Relaxed crystal structures

MgHf4S8 (F-43m), relaxed in r2SCAN+rVV10:
{"group": "F-43m", "cell": {"a": 10.425}, "sites": [["Mg", "4a", 0, 0, 0], ["Hf", "16e", 0.3812, 0.3812, 0.3812], ["S", "16e", 0.1328, 0.1328, 0.1328], ["S", "16e", 0.6227, 0.6227, 0.6227]]}

AlHf4S8 (F-43m), relaxed in r2SCAN+rVV10:
{"group": "F-43m", "cell": {"a": 10.232}, "sites": [["Al", "4a", 0, 0, 0], ["Hf", "16e", 0.3866, 0.3866, 0.3866], ["S", "16e", 0.1285, 0.1285, 0.1285], ["S", "16e", 0.6296, 0.6296, 0.6296]]}

AlZr4S8 (F-43m), relaxed in r2SCAN+rVV10:
{"group": "F-43m", "cell": {"a": 10.342}, "sites": [["Al", "4a", 0, 0, 0], ["Zr", "16e", 0.3852, 0.3852, 0.3852], ["S", "16e", 0.1269, 0.1269, 0.1269], ["S", "16e", 0.6284, 0.6284, 0.6284]]}

MnHf4S8 (F-43m), relaxed in r2SCAN+rVV10:
{"group": "F-43m", "cell": {"a": 10.376}, "sites": [["Mn", "4a", 0, 0, 0], ["Hf", "16e", 0.3807, 0.3807, 0.3807], ["S", "16e", 0.1314, 0.1314, 0.1314], ["S", "16e", 0.6235, 0.6235, 0.6235]]}

FeHf4S8 (F-43m), relaxed in r2SCAN+rVV10:
{"group": "F-43m", "cell": {"a": 10.305}, "sites": [["Fe", "4a", 0, 0, 0], ["Hf", "16e", 0.3784, 0.3784, 0.3784], ["S", "16e", 0.1286, 0.1286, 0.1286], ["S", "16e", 0.6234, 0.6234, 0.6234]]}

CuHf4S8 (F-43m), relaxed in r2SCAN+rVV10:
{"group": "F-43m", "cell": {"a": 10.272}, "sites": [["Cu", "4a", 0, 0, 0], ["Hf", "16e", 0.3775, 0.3775, 0.3775], ["S", "16e", 0.1277, 0.1277, 0.1277], ["S", "16e", 0.6235, 0.6235, 0.6235]]}

Rb8HfS4 (F-43m), relaxed in r2SCAN+rVV10:
{"group": "F-43m", "cell": {"a": 13.658}, "sites": [["Hf", "4a", 0, 0, 0], ["Rb", "16e", 0.3681, 0.3681, 0.3681], ["S", "16e", 0.1018, 0.1018, 0.1018], ["Rb", "16e", 0.8585, 0.8585, 0.8585]]}

AlHf4Se4S4 (F-43m), relaxed in r2SCAN+rVV10:
{"group": "F-43m", "cell": {"a": 10.569}, "sites": [["Al", "4a", 0, 0, 0], ["Hf", "16e", 0.392, 0.392, 0.392], ["Se", "16e", 0.1303, 0.1303, 0.1303], ["S", "16e", 0.6273, 0.6273, 0.6273]]}

K8ScS4 (F-43m), relaxed in r2SCAN+rVV10:
{"group": "F-43m", "cell": {"a": 12.865}, "sites": [["Sc", "4a", 0, 0, 0], ["K", "16e", 0.3641, 0.3641, 0.3641], ["S", "16e", 0.1102, 0.1102, 0.1102], ["K", "16e", 0.8613, 0.8613, 0.8613]]}

ZnHf4S8 (F-43m), relaxed in r2SCAN+rVV10:
{"group": "F-43m", "cell": {"a": 10.307}, "sites": [["Zn", "4a", 0, 0, 0], ["Hf", "16e", 0.3806, 0.3806, 0.3806], ["S", "16e", 0.1295, 0.1295, 0.1295], ["S", "16e", 0.6245, 0.6245, 0.6245]]}
